Orthorhombic Rb2TlAsO4 from first principles

Rb2TlAsO4 was modelled from K2TlPO4 (Imm2; itself a constructed crystal) by replacing K by Rb, then replacing P by As.

Structure relaxed by r2SCAN in our DFT code. Also run on that structure: the hybrid HSE06 (VASP). Relaxed separately: PBEsol (our DFT code) and the machine-learned potential MACE-MPA-0.

Computing times, on virtual CPUs of a shared AMD EPYC server
Method | k-points | One run
r2SCAN (our DFT code) | 6×6×6 | 64 s on 1 CPU
PBEsol (our DFT code) | 6×6×6 | 40 s on 1 CPU
r2SCAN+D3(BJ)-ATM (our DFT code) | 6×6×6 | 41 s on 1 CPU
mBEEF (VASP) | 6×6×6 | not given
PBEsol0 (VASP) | 3×3×3 | not given
HSE06 (VASP) | 3×3×3 | not given
HSE06+BSE (VASP) | 6×6×6 | not given
MACE-MPA-0 | n/a | under 1 s on 1 CPU
One run is the wall time to compute the 8-atom cell from scratch, at fixed geometry with those k-points, plus any analysis of its bands, orbitals and charges, which differs between methods. The time of a method with +BSE in its name includes its semilocal bands and screening, but not the run whose gap it borrows.

Spin-orbit coupling is left out of the properties listed below, though the crystal holds Tl.

The crystal is orthorhombic (Imm2). Its primitive cell in fractional coordinates:
a, b, c = 6.091, 6.091, 6.091 Å; α, β, γ = 121.12°, 91.98°, 116.66°
O 0.7852 0.0549 0.2697
O 0.7852 0.5155 0.7303
O 0.9211 0.5879 0.3332
O 0.2547 0.5879 0.6668
As 0.9429 0.4429 0.5
Rb 0.2482 0.0062 0.242
Rb 0.7642 0.0062 0.758
Tl 0.51 0.51 0

Rb has 7 O at 2.78 to 3.14 Å; Tl has 4 O at 2.39 to 2.86 Å; As has 4 O at 1.69 to 1.71 Å.

Band gap (eV): r2SCAN gives 4.10, HSE06 gives 4.91, PBEsol gives 3.46
Formation energy (eV/atom): r2SCAN gives −1.631, PBEsol gives −1.501, MACE-MPA-0 gives −1.595
Volume per atom (Å³): r2SCAN gives 20.26, PBEsol gives 20.07, MACE-MPA-0 gives 21.59
Bulk modulus (GPa): PBEsol gives 27
Harmonic-mean electron mass (m_e): PBEsol gives 0.734
Mean electronic permittivity: r2SCAN gives 3.18, PBEsol gives 3.45
Shear modulus (GPa): PBEsol gives 13

In r2SCAN the gap is nearly direct; the valence edge is mainly O p. Excitons were added by the Bethe-Salpeter equation (HSE06+BSE, in VASP), on PBEsol bands moved rigidly to the gap of HSE06. In tests, such excitons' binding energies lay up to 35% above those of published calculations. The ions are held still. In a polar crystal their screening weakens the real binding, at times severalfold if it is well under 1 eV. The equation's k-mesh and limited bands can put its refractive index 5% off, or 10% near the absorption edge. HSE06's gap is often 1 to 3 eV too narrow in a wide-gap crystal, and about 1 eV in a thin film, which puts the excitons too low by as much, and an index up to 15% too high. In HSE06+BSE, the lowest direct exciton's binding energy is 1.03 eV, the lowest bright exciton's energy is 3.89 eV and the mean refractive index at 589 nm is 2.00. The binding energy counts from the smallest direct gap, and that exciton is bright.

At 0 K, r2SCAN finds no imaginary vibration at the zone centre, though MACE-MPA-0 finds a vibration that is very soft or unstable.